Relaxed surfaces of Hf2Sb (I4/mmm)

Miller indices refer to the conventional cell with roughly a = 4.1 Å, c = 31.1 Å. A slab's termination, or an adsorbate's site, needn't be the most stable one. Unless it was free, the lattice is the bulk crystal's, which may come from another functional.

A (001) slab (8 Hf and 4 Sb atoms), relaxed in PBEsol with the first 4 atoms held:
12
Lattice="4.0544 0 0 0 4.0544 0 0 0 28.3119" pbc="T T F"
Sb 0 0 12.429
Hf 2.027 2.027 13.059
Hf 0 0 15.322
Sb 2.027 2.027 15.916
Sb 2.027 2.027 7.904
Hf 0 0 7.978
Hf 2.027 0 10.243
Hf 0 2.027 10.243
Hf 2.027 0 18.079
Hf 0 2.027 18.079
Hf 0 0 20.346
Sb 2.027 2.027 20.388

A (114) slab (32 Hf and 16 Sb atoms), relaxed in PBEsol:
48
Lattice="5.7337 0 0 2.8669 16.5972 0 0 0 24.2758" pbc="T T F"
Sb 2.867 10.619 7.312
Sb 5.734 2.292 7.361
Hf 2.867 2.647 8.097
Hf 4.345 8.132 8.146
Hf 7.122 8.132 8.146
Hf 5.734 10.932 8.108
Hf 4.284 16.402 8.149
Hf 7.183 16.402 8.149
Sb 2.867 5.535 8.298
Sb 5.734 13.808 8.356
Hf 5.734 4.886 8.685
Hf 2.867 13.215 8.662
Hf 2.867 9.931 10.198
Hf 5.734 1.636 10.282
Sb 2.867 1.077 10.426
Sb 5.734 9.364 10.467
Hf 1.435 6.803 10.765
Hf 4.299 6.803 10.765
Hf 4.304 15.116 10.781
Hf 7.163 15.116 10.781
Hf 2.867 3.946 10.893
Hf 5.734 12.23 10.975
Sb 2.867 12.55 11.441
Sb 5.734 4.256 11.493
Sb 5.734 0.085 12.834
Sb 2.867 8.38 12.783
Hf 2.867 0.406 13.301
Hf 5.734 8.69 13.383
Hf 1.432 5.833 13.511
Hf 4.302 5.833 13.511
Hf 4.304 14.117 13.495
Hf 7.163 14.117 13.495
Sb 2.867 3.271 13.809
Sb 5.734 11.559 13.849
Hf 2.867 10.999 13.994
Hf 5.734 2.704 14.078
Hf 2.867 7.75 15.591
Hf 2.867 16.018 15.614
Sb 5.734 15.425 15.919
Sb 5.734 7.101 15.978
Hf 1.478 4.504 16.13
Hf 4.256 4.504 16.13
Hf 4.284 12.831 16.127
Hf 7.183 12.831 16.127
Hf 2.867 1.704 16.168
Hf 5.734 9.989 16.179
Sb 2.867 10.343 16.915
Sb 5.734 2.016 16.964

A (112) slab (32 Hf and 16 Sb atoms), relaxed in PBEsol with the first 19 atoms held:
48
Lattice="5.7337 0 0 0 15.837 0 0 0 25.8888" pbc="T T F"
Hf 2.867 10.392 10.823
Hf 0 12.618 11.232
Sb 2.867 13.202 11.34
Hf 1.433 7.4 11.729
Hf 4.3 7.4 11.729
Sb 2.867 1.597 12.119
Hf 0 2.181 12.226
Hf 2.867 4.407 12.636
Sb 0 5.025 12.75
Hf 1.433 15.059 13.139
Hf 4.3 15.059 13.139
Sb 2.867 9.255 13.528
Hf 0 9.873 13.642
Hf 2.867 12.099 14.052
Sb 0 12.683 14.159
Hf 1.433 6.881 14.549
Hf 4.3 6.881 14.549
Sb 0 1.078 14.938
Hf 2.867 1.662 15.046
Hf 1.495 0.317 7.592
Hf 4.239 0.317 7.592
Sb 2.867 10.449 7.768
Hf 0 10.903 8.31
Sb 0 13.73 8.388
Hf 2.867 13.272 8.535
Hf 1.392 8.09 8.899
Hf 4.342 8.09 8.899
Sb 0 2.315 9.198
Hf 2.867 2.625 9.518
Sb 2.867 5.547 9.652
Hf 0 5.126 9.935
Hf 1.415 15.618 10.321
Hf 4.319 15.618 10.321
Sb 0 9.781 10.832
Sb 2.867 4.509 15.445
Hf 0 3.925 15.574
Hf 1.427 14.478 16.096
Hf 4.306 14.478 16.096
Hf 2.867 9.233 16.338
Sb 0 8.691 16.585
Hf 0 11.533 16.629
Sb 2.867 12.056 17.096
Hf 1.477 6.199 17.386
Hf 4.256 6.199 17.386
Hf 0 1.237 17.672
Sb 2.867 0.491 17.89
Hf 2.867 3.349 17.96
Sb 0 3.928 18.61

A (118) slab (40 Hf and 20 Sb atoms), relaxed in PBEsol:
60
Lattice="5.7337 0 0 2.8669 19.3415 0 0 0 25.2215" pbc="T T F"
Sb 2.867 4.716 7.582
Sb 2.867 14.363 7.608
Hf 5.734 4.639 7.837
Hf 5.734 14.248 7.836
Sb 2.867 0.267 7.946
Sb 2.867 9.97 7.898
Hf 1.395 7.394 8.049
Hf 4.339 7.394 8.049
Hf 4.32 17.022 8.08
Hf 7.148 17.022 8.08
Hf 5.734 10.085 8.74
Hf 5.734 0.422 8.763
Hf 2.867 2.475 9.799
Hf 2.867 12.159 9.833
Sb 5.734 2.909 10.137
Sb 5.734 12.561 10.133
Hf 1.442 5.474 10.289
Hf 4.291 5.474 10.289
Hf 4.295 15.131 10.297
Hf 7.173 15.131 10.297
Sb 5.734 8 10.613
Hf 2.867 8.573 10.566
Sb 2.867 17.658 10.573
Hf 5.734 18.231 10.637
Hf 5.734 0.753 12.008
Hf 5.734 10.445 12.068
Sb 2.867 1.107 12.475
Sb 2.867 10.765 12.467
Hf 1.434 3.722 12.611
Hf 4.3 3.722 12.611
Hf 4.3 13.392 12.611
Hf 7.167 13.392 12.611
Sb 2.867 6.336 12.746
Sb 5.734 16.02 12.754
Hf 5.734 6.69 13.214
Hf 2.867 16.339 13.153
Hf 2.867 8.554 14.584
Sb 5.734 9.127 14.648
Sb 2.867 18.785 14.609
Hf 5.734 18.212 14.655
Hf 1.442 1.969 14.933
Hf 4.291 1.969 14.933
Hf 4.306 11.654 14.925
Hf 7.162 11.654 14.925
Sb 5.734 4.534 15.085
Sb 2.867 14.224 15.088
Hf 2.867 4.969 15.423
Hf 5.734 14.626 15.389
Hf 5.734 7.021 16.458
Hf 2.867 16.7 16.482
Hf 1.453 9.762 17.142
Hf 4.281 9.762 17.142
Hf 1.395 0.049 17.173
Hf 4.339 0.049 17.173
Sb 2.867 7.176 17.275
Sb 5.734 16.815 17.323
Hf 5.734 2.804 17.385
Hf 2.867 12.536 17.385
Sb 2.867 2.727 17.64
Sb 5.734 12.422 17.613
